Relaxed point defects in MgCd3Te4 (P-43m)

Each is one defect in a periodic cell, named by the atoms that it adds and removes. Nearby atoms may have rearranged, and its site needn't be the most stable one. Unless it was free, the lattice is the bulk crystal's, which may come from another functional.

In in place of one Cd atom (Cd17InMg6Te24, charge +1), relaxed in r2SCAN+rVV10:
48
Lattice="6.4977 -6.4977 6.4977 6.4977 -6.4977 -6.4977 6.4977 12.9954 0" pbc="T T T"
Te 8.107 -4.868 -4.856
Te 11.385 4.893 -4.871
Cd 9.759 0.032 -3.286
Cd 9.708 6.488 -3.283
Cd 9.769 -6.518 -3.196
In 6.493 -3.248 -3.24
Cd 12.985 3.239 -3.237
Te 11.387 -11.383 -1.603
Te 4.883 -4.863 -1.619
Te 11.398 -4.892 -1.588
Te 8.095 -1.619 -1.619
Te 14.592 -1.595 -1.593
Te 4.885 1.631 -1.594
Te 11.367 1.61 -1.598
Te 8.094 4.921 -1.594
Te 14.596 4.888 -1.59
Mg 6.51 -6.5 0.014
Mg 13.021 -6.486 0.013
Cd 9.762 -3.274 0.027
Cd 3.215 -3.206 0.027
Cd 16.231 -3.236 0.009
Mg 6.468 0.02 0.013
Mg 12.978 0.007 0.002
Mg 19.454 0.006 0.016
Cd 16.212 3.203 -0.007
Cd 3.262 3.305 -0.006
Cd 9.729 3.261 -0.002
Mg 6.485 6.525 0.007
Te 11.38 -8.121 1.635
Te 8.102 -4.894 1.617
Te 14.58 -4.868 1.626
Te 4.891 -1.6 1.618
Te 11.366 -1.591 1.61
Te 8.097 1.607 1.6
Te 14.564 1.626 1.625
Te 4.903 4.896 1.623
Te 11.369 4.915 1.596
Te 8.105 8.115 1.614
Cd 9.727 -6.472 3.3
Cd 6.5 -3.248 3.262
Cd 12.983 -3.209 3.257
Cd 9.741 0.024 3.258
Cd 6.514 3.248 3.259
Cd 12.955 3.278 3.256
Cd 9.732 6.499 3.259
Te 8.095 -1.595 4.893
Te 11.373 1.626 4.903
Te 14.576 4.912 4.907

In in place of one Cd atom (Cd35InMg12Te48, charge -1), relaxed in r2SCAN+rVV10:
96
Lattice="6.4977 12.9954 6.4977 6.4977 6.4977 -12.9954 -6.4977 12.9954 -6.4977" pbc="T T T"
Te 1.345 21.333 -17.699
Cd -0.009 16.275 -16.261
Te 1.62 17.918 -14.654
Cd 3.223 16.276 -13.036
Mg 0.004 19.45 -12.993
Mg 6.465 19.492 -13.018
Cd 3.291 22.725 -12.998
Te 4.866 11.421 -11.546
Te 8.086 14.612 -11.401
Te 1.521 14.67 -11.434
Te -1.638 17.888 -11.384
Te 4.869 17.892 -11.399
Te 1.585 21.113 -11.405
Te 8.082 21.086 -11.405
Te 4.903 24.395 -11.378
Cd 3.201 13.036 -9.89
Cd -3.241 13.011 -9.754
Cd 3.221 19.504 -9.764
Cd 6.49 22.736 -9.755
Cd 3.229 26.009 -9.776
Cd 9.73 26.003 -9.755
Cd 0.004 9.761 -9.747
Cd 6.465 16.243 -9.747
Cd -0.064 16.255 -9.716
In 5.36 10.885 -8.631
Te 4.866 7.962 -8.1
Te 1.618 11.393 -8.125
Te 8.284 11.433 -8.109
Te -1.645 14.611 -8.07
Te 4.853 14.605 -8.13
Te 1.586 17.901 -8.117
Te 8.09 17.887 -8.12
Te 4.878 21.093 -8.113
Te 1.601 24.392 -8.122
Te 8.078 24.391 -8.124
Te 4.873 27.615 -8.131
Mg 6.534 12.962 -6.552
Cd 3.226 9.639 -6.492
Cd -3.249 9.769 -6.509
Mg -0.009 12.982 -6.528
Cd 3.227 16.25 -6.513
Cd 9.749 16.247 -6.514
Mg -0.027 19.495 -6.513
Mg 6.485 19.487 -6.506
Cd 3.236 22.745 -6.511
Cd 9.731 22.72 -6.549
Mg 6.468 25.997 -6.529
Mg -6.403 13.095 -6.414
Cd -3.389 16.125 -6.4
Te -1.626 17.867 -4.957
Te 1.528 8.099 -4.863
Te 4.856 11.389 -4.899
Te -1.658 11.451 -4.904
Te 1.579 14.606 -4.907
Te 8.074 14.619 -4.912
Te 4.867 17.892 -4.9
Te 11.397 17.897 -4.94
Te 1.585 21.108 -4.906
Te 8.087 21.096 -4.909
Te 4.882 24.386 -4.907
Cd -3.392 13.145 -3.398
Cd -0.064 9.803 -3.273
Cd 6.467 9.766 -3.266
Cd 3.223 13.003 -3.259
Cd 6.473 16.24 -3.259
Cd -0.052 16.255 -3.265
Cd -3.183 19.533 -3.299
Cd 3.23 19.505 -3.256
Cd 9.725 19.451 -3.283
Cd 0.022 22.792 -3.25
Cd 3.219 6.499 -3.249
Te 1.617 4.873 -1.614
Te -1.626 8.13 -1.629
Te 4.873 8.114 -1.619
Te 1.582 11.394 -1.62
Te -1.627 14.567 -1.646
Te 4.868 14.603 -1.611
Te 1.584 17.885 -1.625
Te 8.066 17.879 -1.616
Te -1.571 21.139 -1.625
Te 4.88 21.104 -1.617
Te 1.607 24.432 -1.597
Mg 0.008 6.521 -0.061
Cd 3.225 9.755 -0.013
Mg 6.489 12.999 -0.018
Cd 3.222 16.247 -0.007
Cd 9.729 16.253 -0.013
Mg -0.009 19.499 -0.013
Mg 6.469 19.483 -0.006
Te 4.883 11.393 1.584
Te 8.09 14.602 1.594
Te 4.867 17.877 1.605
Te 1.598 21.112 1.586
Cd 3.245 12.996 3.241
Cd 6.484 16.245 3.258
Te 4.901 14.568 4.882

In in place of one Cd atom (Cd35InMg12Te48, atomic moments summing to 0.6 μB), relaxed in r2SCAN+rVV10:
96
Lattice="6.4977 12.9954 6.4977 6.4977 6.4977 -12.9954 -6.4977 12.9954 -6.4977" pbc="T T T"
Cd 0.002 16.248 -16.246
Te 1.608 17.896 -14.606
Cd 3.249 16.245 -13
Mg -0.001 19.463 -12.97
Cd 3.271 22.741 -12.975
Te 4.838 11.456 -11.46
Te 1.597 14.612 -11.403
Te -1.613 17.871 -11.372
Te 4.891 17.885 -11.393
Te 1.604 21.098 -11.397
Te 4.907 24.392 -11.377
Cd -3.24 12.996 -9.755
Cd 3.23 13.016 -9.75
Cd 6.497 16.24 -9.751
In 6.506 9.728 -9.746
Cd 0.007 16.243 -9.749
Cd 3.251 19.493 -9.749
Cd 6.499 22.734 -9.748
Cd 3.251 25.997 -9.745
Te 1.612 11.387 -8.11
Te -1.581 14.59 -8.121
Te 4.892 14.596 -8.108
Te 1.609 17.886 -8.109
Te 8.104 17.883 -8.109
Te 4.896 21.094 -8.104
Te 1.608 24.385 -8.109
Te 8.091 24.389 -8.12
Te 4.896 27.602 -8.102
Te 4.817 8.031 -8.025
Te 8.168 11.472 -8.037
Cd 3.247 3.247 -6.495
Cd -3.242 9.744 -6.504
Cd 3.22 9.751 -6.469
Mg 0.006 12.99 -6.505
Mg 6.493 13.024 -6.469
Cd -3.214 16.249 -6.534
Cd 3.247 16.243 -6.501
Cd 9.749 16.244 -6.499
Mg 0.002 19.487 -6.506
Mg 6.496 19.485 -6.501
Cd 3.252 22.741 -6.502
Cd 9.727 22.735 -6.525
Mg 6.498 25.991 -6.503
Te -4.815 14.528 -4.984
Te 1.589 8.095 -4.88
Te -1.585 11.375 -4.904
Te 4.889 11.39 -4.894
Te 1.601 14.6 -4.897
Te 8.103 14.621 -4.876
Te -1.607 17.889 -4.896
Te 4.889 17.885 -4.895
Te 11.391 17.893 -4.893
Te 1.607 21.09 -4.906
Te 8.104 21.093 -4.9
Te 4.898 24.383 -4.899
Cd -3.25 6.503 -3.252
Cd 3.249 6.499 -3.251
Cd 6.499 9.747 -3.253
Cd -3.221 12.971 -3.254
Cd -0.002 16.245 -3.251
Cd -3.221 19.524 -3.258
Cd 3.249 19.495 -3.251
Cd 9.718 19.466 -3.251
Cd 0.012 22.741 -3.268
Cd 6.502 22.739 -3.253
Cd 0.003 9.748 -3.249
Cd 3.244 12.998 -3.249
Cd 6.483 16.245 -3.24
Te 1.609 4.887 -1.608
Te -1.609 8.118 -1.619
Te 4.895 8.101 -1.608
Te 1.604 11.39 -1.607
Te -1.608 14.599 -1.607
Te 4.887 14.594 -1.602
Te 1.605 17.888 -1.609
Te 8.084 17.872 -1.596
Te -1.582 21.117 -1.605
Te 4.899 21.093 -1.609
Te 1.621 24.369 -1.633
Mg 0.005 6.52 -0.034
Cd 3.25 9.747 -0.006
Mg -0.002 12.991 -0.003
Mg 6.498 12.991 -0.004
Cd 3.247 16.244 -0.001
Mg 0.004 19.494 -0.001
Mg 6.493 19.488 0.004
Mg 0.004 25.956 -0.036
Te 1.604 8.1 1.598
Te 4.892 11.388 1.6
Te 1.601 14.597 1.599
Te 8.101 14.595 1.602
Te 4.887 17.884 1.609
Te 1.606 21.104 1.6
Cd 3.247 12.992 3.242
Cd 6.499 16.241 3.247
Te 4.894 14.594 4.89

In in place of one Cd atom (Cd17InMg6Te24, atomic moments summing to 0.7 μB), relaxed in HSE06:
48
Lattice="6.4977 -6.4977 6.4977 6.4977 -6.4977 -6.4977 6.4977 12.9954 0" pbc="T T T"
Te 8.153 -4.95 -4.968
Te 11.369 4.907 -4.894
Cd 9.76 -6.503 -3.246
In 6.483 -3.235 -3.242
Cd 12.987 -3.206 -3.239
Cd 9.761 0.036 -3.241
Cd 6.502 3.242 -3.243
Cd 12.969 3.275 -3.247
Cd 9.711 6.476 -3.239
Te 11.381 -11.378 -1.595
Te 8.077 -8.075 -1.616
Te 11.375 -4.86 -1.617
Te 14.592 -1.579 -1.587
Te 4.896 1.598 -1.615
Te 11.392 1.636 -1.588
Te 8.078 4.881 -1.582
Te 8.162 -1.517 -1.518
Te 11.312 8.032 -1.521
Mg 12.989 -6.455 -0.029
Cd 9.763 -3.243 0.035
Cd 16.232 -3.241 -0.001
Mg 6.49 0.04 0.042
Mg 12.982 0.015 0.014
Cd 3.269 3.258 -0.023
Cd 9.737 3.257 0.019
Cd 16.201 3.253 -0.03
Mg 6.488 6.507 0.015
Mg 12.983 6.479 0.043
Cd 9.714 9.756 0.035
Te 11.315 -8.025 1.518
Te 8.084 -4.872 1.612
Te 14.599 -4.888 1.605
Te 4.897 -1.61 1.612
Te 11.401 -1.597 1.635
Te 8.094 1.634 1.641
Te 14.601 1.608 1.61
Te 4.873 4.909 1.609
Te 11.38 4.882 1.641
Te 8.074 8.113 1.634
Cd 9.717 -6.482 3.254
Cd 6.49 -3.242 3.263
Cd 9.735 0.001 3.257
Cd 12.986 3.226 3.259
Cd 9.74 6.512 3.256
Te 8.094 -1.6 4.904
Te 11.377 1.601 4.908
Te 14.594 4.877 4.884
Mg 12.983 6.477 6.474

In in place of one Cd atom (Cd17InMg6Te24, charge -1), relaxed in HSE06:
48
Lattice="6.4977 -6.4977 6.4977 6.4977 -6.4977 -6.4977 6.4977 12.9954 0" pbc="T T T"
Te 11.427 4.878 -4.959
Te 7.878 -4.694 -4.732
Cd 9.631 -6.372 -3.397
Cd 9.846 0.004 -3.301
Cd 13.008 3.287 -3.252
Cd 9.752 6.421 -3.292
Cd 6.506 3.177 -3.207
In 5.399 -2.138 -2.154
Te 8.137 -8.084 -1.653
Te 11.397 -4.911 -1.673
Te 1.651 -1.606 -1.602
Te 14.628 -1.62 -1.606
Te 8.316 -1.542 -1.567
Te 4.842 1.577 -1.606
Te 11.453 1.608 -1.61
Te 8.134 4.827 -1.606
Te 11.378 7.925 -1.594
Mg 13.017 -6.489 -0.081
Cd 16.249 3.219 -0.082
Cd 9.836 -3.268 -0.003
Cd 16.264 -3.287 -0.009
Mg 6.554 -0.028 -0.028
Mg 13.034 -0.011 0.005
Cd 9.783 3.2 0.01
Mg 6.525 6.445 -0.021
Mg 13.017 6.437 0.005
Cd 9.759 9.621 0.012
Mg 0.132 0.065 0.056
Cd 3.14 3.113 0.074
Te 11.357 -8.059 1.435
Te 4.905 4.842 1.538
Te 14.614 -4.919 1.594
Te 8.035 -4.814 1.555
Te 4.848 -1.582 1.602
Te 11.467 -1.633 1.629
Te 8.113 1.599 1.624
Te 14.628 1.602 1.601
Te 11.423 4.84 1.625
Te 8.074 8.055 1.636
Cd 9.693 -6.455 3.098
Cd 9.771 -0.036 3.219
Cd 6.498 3.267 3.243
Cd 9.781 6.474 3.239
Cd 6.45 -3.187 3.263
Cd 13.038 3.234 3.289
Te 8.151 -1.626 4.88
Te 11.415 1.563 4.887
Te 11.435 8.054 4.88

Na in place of one Cd atom (Cd17Mg6NaTe24, charge +1), relaxed in r2SCAN+rVV10:
48
Lattice="6.4977 -6.4977 6.4977 6.4977 -6.4977 -6.4977 6.4977 12.9954 0" pbc="T T T"
Te 7.47 -4.254 -5.19
Te 11.328 -1.655 -4.867
Te 8.13 1.574 -4.885
Te 11.359 4.927 -4.894
Cd 6.514 3.193 -3.256
Cd 12.97 3.304 -3.264
Cd 12.98 -3.211 -3.199
Cd 9.825 0.062 -3.231
Cd 9.668 6.43 -3.231
Cd 10.127 -6.836 -2.857
Na 6.403 -3.165 -2.557
Te 14.596 -1.605 -1.567
Te 11.45 1.659 -1.598
Te 8.042 4.837 -1.595
Te 11.449 -4.871 -1.476
Te 4.902 1.628 -1.525
Te 14.589 4.873 -1.544
Te 8.045 11.366 -1.46
Te 8.282 -1.381 -1.421
Te 11.217 7.868 -1.423
Cd 16.286 3.06 -0.168
Mg 13.23 -6.556 -0.123
Mg 19.271 0.076 -0.108
Cd 9.749 3.248 -0.056
Cd 3.183 3.419 -0.139
Cd 16.245 -3.252 0.009
Mg 13.066 0.08 -0.002
Mg 6.426 6.418 -0.002
Cd 9.827 -3.116 0.075
Mg 6.573 0.08 0.103
Mg 12.934 6.42 0.102
Cd 9.671 9.601 0.079
Te 11.989 -8.714 1.253
Te 8.171 -4.914 1.52
Te 4.837 -1.59 1.513
Te 11.549 -1.566 1.619
Te 8.107 1.734 1.648
Te 14.662 1.652 1.634
Te 11.396 4.762 1.645
Te 7.945 8.058 1.625
Cd 6.503 -3.25 3.107
Cd 9.89 0.138 3.082
Cd 9.608 6.352 3.082
Cd 13.016 3.214 3.303
Cd 9.371 -6.164 3.653
Te 8.192 -1.528 4.57
Te 11.312 8.019 4.565
Te 11.398 1.602 4.929

Na in place of one Cd atom (Cd35Mg12NaTe48, charge -1), relaxed in r2SCAN+rVV10:
96
Lattice="6.4977 12.9954 6.4977 6.4977 6.4977 -12.9954 -6.4977 12.9954 -6.4977" pbc="T T T"
Cd 0 16.266 -16.254
Cd 3.243 13.004 -16.247
Te 1.616 17.9 -14.617
Te 4.874 21.1 -14.611
Cd 3.258 9.781 -12.999
Cd 3.243 16.249 -13.012
Mg -0.023 19.472 -12.992
Cd 3.237 22.787 -13.014
Te 4.867 11.444 -11.461
Te 1.597 14.614 -11.411
Te -1.613 17.867 -11.372
Te 4.89 17.885 -11.395
Te 1.609 21.1 -11.411
Te 4.904 24.392 -11.385
Cd 0.026 9.746 -9.755
Cd -3.237 13.002 -9.755
Cd 3.263 12.988 -9.802
Cd 0.01 16.238 -9.755
Cd 6.495 16.226 -9.758
Cd 3.245 19.502 -9.761
Cd 6.496 22.743 -9.755
Cd 3.253 26.001 -9.758
Cd 3.251 6.502 -9.72
Na 6.502 9.738 -9.745
Cd 9.74 12.998 -9.722
Te 1.629 11.39 -8.118
Te 8.135 11.466 -8.051
Te -1.577 14.592 -8.123
Te 4.885 14.595 -8.111
Te 1.611 17.891 -8.113
Te 8.102 17.88 -8.12
Te 4.896 21.093 -8.108
Te 1.607 24.385 -8.118
Te 8.09 24.386 -8.127
Te 4.894 27.606 -8.111
Te 4.856 8.031 -8.046
Cd 3.248 3.255 -6.502
Cd 3.257 9.707 -6.514
Cd -3.242 9.753 -6.508
Mg 0.014 12.982 -6.519
Mg 6.519 13.013 -6.489
Cd -3.249 16.209 -6.511
Cd 3.249 16.239 -6.51
Cd 9.752 16.245 -6.501
Mg -0.011 19.483 -6.512
Mg 6.505 19.489 -6.501
Cd 3.255 22.746 -6.509
Mg 6.501 25.993 -6.511
Te -4.862 14.545 -4.982
Te 1.588 8.103 -4.887
Te -1.588 11.385 -4.912
Te 4.882 11.394 -4.905
Te 1.596 14.606 -4.9
Te 8.101 14.632 -4.873
Te -1.621 17.894 -4.907
Te 4.884 17.889 -4.899
Te 11.384 17.899 -4.904
Te 1.606 21.09 -4.92
Te 8.113 21.093 -4.908
Te 4.9 24.382 -4.9
Cd 3.243 6.501 -3.261
Cd 6.498 9.749 -3.277
Cd -0.004 9.755 -3.263
Cd -3.261 13.012 -3.308
Cd 3.243 12.994 -3.263
Cd -0.026 16.247 -3.26
Cd 3.247 19.5 -3.255
Cd 0.007 22.739 -3.276
Cd 0 3.248 -3.243
Cd 6.482 16.251 -3.238
Te 1.614 4.892 -1.614
Te -1.611 8.125 -1.63
Te 4.895 8.109 -1.621
Te 1.602 11.394 -1.613
Te 4.877 14.596 -1.605
Te 1.6 17.888 -1.62
Te 8.082 17.877 -1.601
Te -1.586 21.12 -1.616
Te 4.899 21.099 -1.617
Te 1.62 24.364 -1.648
Mg -0.023 6.503 -0.026
Cd 3.242 9.743 -0.011
Mg -0.018 12.997 -0.019
Mg 6.499 12.994 -0.01
Cd 3.24 16.249 -0.002
Mg -0.002 19.499 -0.007
Mg 6.494 19.492 0.002
Mg 0.025 25.973 -0.032
Te 1.607 8.098 1.588
Te 4.887 11.391 1.59
Te 1.594 14.594 1.59
Te 8.1 14.599 1.598
Te 4.884 17.884 1.606
Te 1.605 21.108 1.595
Cd 3.247 12.999 3.239
Te 4.884 14.596 4.883

Ag in place of one Mg atom (AgCd18Mg5Te24, charge -1), relaxed in r2SCAN+rVV10:
48
Lattice="6.4977 -6.4977 6.4977 6.4977 -6.4977 -6.4977 6.4977 12.9954 0" pbc="T T T"
Ag 6.501 -6.496 -6.49
Te 8.101 -4.894 -4.895
Te 11.393 4.896 -4.896
Cd 9.723 -6.47 -3.264
Cd 6.526 -3.273 -3.264
Cd 12.96 3.268 -3.265
Cd 9.767 6.467 -3.266
Cd 12.993 -3.241 -3.239
Cd 9.742 -0.002 -3.24
Cd 6.499 3.24 -3.24
Te 11.396 -4.894 -1.596
Te 8.095 -1.598 -1.591
Te 14.613 -1.604 -1.612
Te 4.876 1.607 -1.612
Te 11.389 1.598 -1.593
Te 8.093 4.895 -1.596
Te 14.59 4.899 -1.611
Te 11.39 8.101 -1.61
Cd 9.764 -9.762 -0.054
Mg 6.494 -6.495 0.002
Mg 13.002 -6.516 0
Cd 9.741 -3.254 0.004
Cd 3.226 -3.225 -0.049
Cd 16.265 -3.228 0.029
Mg 6.478 0.01 0.004
Mg 13.012 -0.004 0.003
Cd 3.229 3.232 0.032
Cd 9.75 3.257 0.005
Mg 6.49 6.52 0
Te 11.396 -8.122 1.595
Te 8.104 -4.89 1.614
Te 14.599 -4.897 1.605
Te 4.876 -1.599 1.597
Te 11.394 -1.608 1.608
Te 8.099 1.609 1.61
Te 14.618 1.601 1.596
Te 4.894 4.902 1.608
Te 11.389 4.89 1.616
Te 8.096 8.123 1.598
Cd 9.737 -6.545 3.248
Cd 6.447 -3.265 3.249
Cd 13.044 3.259 3.25
Cd 9.757 6.544 3.25
Cd 9.745 -0.003 3.258
Te 8.09 -8.089 4.888
Te 8.103 -1.622 4.881
Te 11.387 1.62 4.88
Te 11.399 8.091 4.891

Ag in place of one Mg atom (AgCd18Mg5Te24, charge +1, atomic moments summing to 1.3 μB), relaxed in r2SCAN+rVV10:
48
Lattice="6.4977 -6.4977 6.4977 6.4977 -6.4977 -6.4977 6.4977 12.9954 0" pbc="T T T"
Te 8.084 -4.916 -4.953
Te 11.396 4.926 -4.952
Cd 9.739 -6.52 -3.297
Cd 6.486 -3.265 -3.301
Cd 13.006 3.268 -3.305
Cd 9.745 6.514 -3.292
Cd 9.741 -0.001 -3.244
Cd 6.498 3.262 -3.246
Te 4.927 -4.925 -1.639
Te 11.35 -4.899 -1.632
Te 8.097 -1.636 -1.63
Te 14.573 -1.601 -1.596
Te 4.915 1.602 -1.593
Te 11.387 1.644 -1.639
Te 8.13 4.903 -1.621
Te 14.564 4.922 -1.636
Te 1.65 -1.633 -1.537
Te 17.841 1.637 -1.527
Mg 6.497 -6.495 0.024
Mg 12.962 -6.485 -0.001
Cd 3.314 -3.308 -0.014
Cd 9.737 -3.257 0.009
Cd 16.217 -3.263 -0.025
Mg 6.509 -0.027 0.009
Mg 12.976 0.033 0
Cd 3.272 3.264 -0.028
Cd 9.753 3.26 0.009
Cd 16.178 3.306 0
Mg 6.524 6.49 0.009
Te 11.364 -8.095 1.614
Te 8.101 -4.899 1.645
Te 14.594 -4.888 1.609
Te 4.907 -1.647 1.622
Te 11.386 -1.604 1.598
Te 8.109 1.606 1.603
Te 14.579 1.641 1.618
Te 4.89 4.888 1.612
Te 11.395 4.899 1.643
Te 8.135 8.101 1.618
Cd 9.749 0 3.244
Cd 9.747 -6.494 3.289
Cd 6.514 -3.268 3.3
Cd 6.496 3.237 3.25
Cd 12.986 3.264 3.297
Cd 9.755 6.488 3.293
Te 8.099 -1.588 4.911
Te 11.395 1.595 4.914
Ag 12.999 6.491 6.403

Ag in place of one Mg atom (AgCd18Mg5Te24, charge +3, atomic moments summing to 1.3 μB), relaxed in r2SCAN+rVV10:
48
Lattice="6.4977 -6.4977 6.4977 6.4977 -6.4977 -6.4977 6.4977 12.9954 0" pbc="T T T"
Te 8.094 -4.908 -4.979
Te 11.391 4.908 -4.981
Cd 9.746 -6.523 -3.298
Cd 6.489 -3.258 -3.304
Cd 9.741 0 -3.26
Cd 13.007 3.26 -3.307
Cd 9.741 6.515 -3.299
Te 4.916 -4.912 -1.655
Te 11.38 1.647 -1.653
Te 11.342 -4.89 -1.644
Te 8.108 -1.641 -1.644
Te 14.561 -1.596 -1.587
Te 4.929 1.599 -1.581
Te 8.142 4.892 -1.636
Te 14.573 4.911 -1.649
Te 1.62 -1.615 -1.526
Te 17.867 1.624 -1.526
Cd 9.685 -9.683 0.029
Mg 6.497 -6.494 0.018
Mg 12.942 -6.475 -0.004
Cd 16.183 -3.288 -0.039
Cd 9.753 -3.238 0
Mg 6.524 -0.045 0.011
Mg 12.963 0.05 0.001
Cd 9.742 3.241 -0.001
Cd 3.302 3.287 -0.039
Mg 6.542 6.475 0.004
Cd 9.809 9.679 0.017
Te 11.353 -8.087 1.629
Te 8.108 -4.893 1.64
Te 14.58 -4.898 1.609
Te 4.906 -1.655 1.626
Te 11.388 -1.599 1.605
Te 8.112 1.602 1.605
Te 14.577 1.651 1.625
Te 4.903 4.896 1.613
Te 11.386 4.895 1.639
Te 8.14 8.092 1.627
Cd 12.993 -3.236 3.243
Cd 9.75 -0.001 3.243
Cd 6.499 3.235 3.239
Cd 9.743 -6.463 3.302
Cd 6.546 -3.259 3.302
Cd 12.951 3.256 3.302
Cd 9.759 6.464 3.303
Te 8.097 -1.58 4.927
Te 11.395 1.587 4.93
Ag 12.992 6.499 6.457

Ag in place of one Mg atom (AgCd18Mg5Te24, atomic moments summing to 0.6 μB), relaxed in r2SCAN+rVV10:
48
Lattice="6.4977 -6.4977 6.4977 6.4977 -6.4977 -6.4977 6.4977 12.9954 0" pbc="T T T"
Te 8.115 -4.876 -4.979
Te 11.366 4.879 -4.979
Cd 9.729 -6.498 -3.323
Cd 6.515 -3.267 -3.317
Cd 12.983 3.267 -3.325
Cd 9.758 6.485 -3.315
Cd 9.742 -0.003 -3.248
Cd 6.503 3.251 -3.25
Te 4.93 -4.927 -1.66
Te 14.568 4.918 -1.657
Te 11.358 -4.905 -1.637
Te 8.099 -1.632 -1.625
Te 14.583 -1.618 -1.602
Te 4.911 1.609 -1.597
Te 11.393 1.633 -1.636
Te 8.128 4.901 -1.626
Te 11.367 -11.365 -1.528
Te 1.631 -1.633 -1.538
Mg 6.499 -6.498 0.009
Mg 12.96 -6.507 -0.012
Cd 3.309 -3.3 -0.034
Cd 9.738 -3.266 0.002
Cd 16.208 -3.291 -0.003
Mg 6.506 -0.021 0
Mg 12.987 0.019 -0.012
Cd 3.287 3.283 -0.002
Cd 9.76 3.26 0.001
Cd 16.188 3.293 -0.018
Mg 6.53 6.505 -0.003
Te 11.357 -8.099 1.612
Te 8.105 -4.906 1.635
Te 14.571 -4.919 1.606
Te 4.913 -1.647 1.615
Te 11.393 -1.613 1.589
Te 8.111 1.606 1.593
Te 14.58 1.632 1.609
Te 4.918 4.915 1.611
Te 11.398 4.897 1.635
Te 8.149 8.097 1.617
Cd 9.753 -0.004 3.232
Cd 6.495 3.237 3.242
Cd 9.736 -6.51 3.306
Cd 6.512 -3.275 3.302
Cd 12.999 3.263 3.299
Cd 9.77 6.494 3.308
Te 8.111 -1.591 4.898
Te 11.388 1.59 4.897
Ag 12.999 6.49 6.474

Ag in place of one Mg atom (AgCd18Mg5Te24, charge +2, atomic moments summing to 1.9 μB), relaxed in r2SCAN+rVV10:
48
Lattice="6.4977 -6.4977 6.4977 6.4977 -6.4977 -6.4977 6.4977 12.9954 0" pbc="T T T"
Te 8.091 -4.911 -4.948
Te 11.382 4.897 -4.947
Cd 9.744 -6.525 -3.276
Cd 6.476 -3.265 -3.28
Cd 9.736 -0.011 -3.267
Cd 12.995 3.246 -3.28
Cd 9.729 6.506 -3.276
Te 11.355 -4.896 -1.634
Te 8.101 -1.638 -1.642
Te 14.568 -1.608 -1.601
Te 4.903 1.589 -1.603
Te 11.371 1.619 -1.643
Te 17.875 1.596 -1.576
Te 8.117 4.876 -1.635
Te 14.584 4.89 -1.637
Te 11.381 8.092 -1.635
Te 8.086 11.392 -1.57
Mg 12.959 -6.489 -0.009
Cd 16.202 -3.281 -0.039
Cd 9.743 -3.25 -0.01
Mg 6.51 -0.033 -0.007
Mg 12.962 0.019 -0.008
Cd 9.733 3.233 -0.01
Cd 3.275 3.264 -0.041
Cd 16.205 3.265 0.012
Mg 6.515 6.47 -0.01
Mg 12.984 6.492 0
Cd 9.761 9.714 0.013
Te 11.361 -8.108 1.611
Te 8.098 -4.901 1.609
Te 14.587 -4.9 1.601
Te 4.895 -1.64 1.611
Te 11.38 -1.613 1.597
Te 8.101 1.594 1.599
Te 14.577 1.625 1.612
Te 4.89 4.879 1.602
Te 11.375 4.884 1.61
Te 8.11 8.09 1.611
Cd 12.985 -3.252 3.231
Cd 9.739 -0.013 3.231
Cd 6.493 3.229 3.233
Cd 9.733 -6.481 3.263
Cd 6.529 -3.264 3.267
Cd 12.947 3.246 3.27
Cd 9.74 6.46 3.265
Te 8.089 -1.599 4.905
Te 11.383 1.582 4.906
Ag 12.982 6.495 6.486

Cu in place of one Cd atom (Cd17CuMg6Te24, charge +3, atomic moments summing to 1.3 μB), relaxed in r2SCAN+rVV10:
48
Lattice="6.4977 -6.4977 6.4977 6.4977 -6.4977 -6.4977 6.4977 12.9954 0" pbc="T T T"
Mg 6.5 -6.474 -6.463
Te 11.415 4.879 -4.864
Te 7.968 -4.753 -4.74
Cu 6.5 -3.251 -3.266
Cd 9.716 -0.02 -3.269
Cd 9.777 6.521 -3.263
Cd 9.708 -6.493 -3.247
Cd 13.025 3.209 -3.248
Te 7.939 -1.736 -1.751
Te 5.041 -4.742 -1.75
Te 11.376 -4.916 -1.596
Te 1.613 -1.58 -1.594
Te 14.598 -1.617 -1.599
Te 4.864 1.639 -1.595
Te 11.359 1.579 -1.622
Te 8.126 4.921 -1.621
Te 14.622 4.863 -1.583
Cd 9.702 -3.252 -0.06
Cd 9.8 -9.756 0.031
Mg 6.512 -6.476 -0.036
Mg 12.999 -6.517 0.028
Cd 3.282 -3.241 -0.044
Cd 16.248 -3.249 0.007
Mg 6.468 -0.011 -0.036
Mg 12.992 0.005 0.002
Cd 9.743 3.248 -0.012
Cd 3.201 3.251 0.034
Mg 6.5 6.496 0.004
Te 8.127 -4.906 1.605
Te 14.576 -4.875 1.626
Te 4.876 -1.595 1.612
Te 11.335 -1.615 1.567
Te 8.096 1.584 1.577
Te 14.608 1.628 1.62
Te 4.884 4.868 1.622
Te 11.396 4.911 1.574
Te 8.155 8.105 1.577
Te 11.53 -8.24 1.748
Cd 9.786 -6.521 3.245
Cd 6.506 -3.252 3.232
Cd 12.969 -3.211 3.244
Cd 9.761 0.023 3.239
Cd 6.502 3.215 3.249
Cd 12.993 3.279 3.248
Cd 9.737 6.464 3.242
Te 4.901 -4.891 4.891
Te 8.098 -1.608 4.894
Te 11.392 1.614 4.895
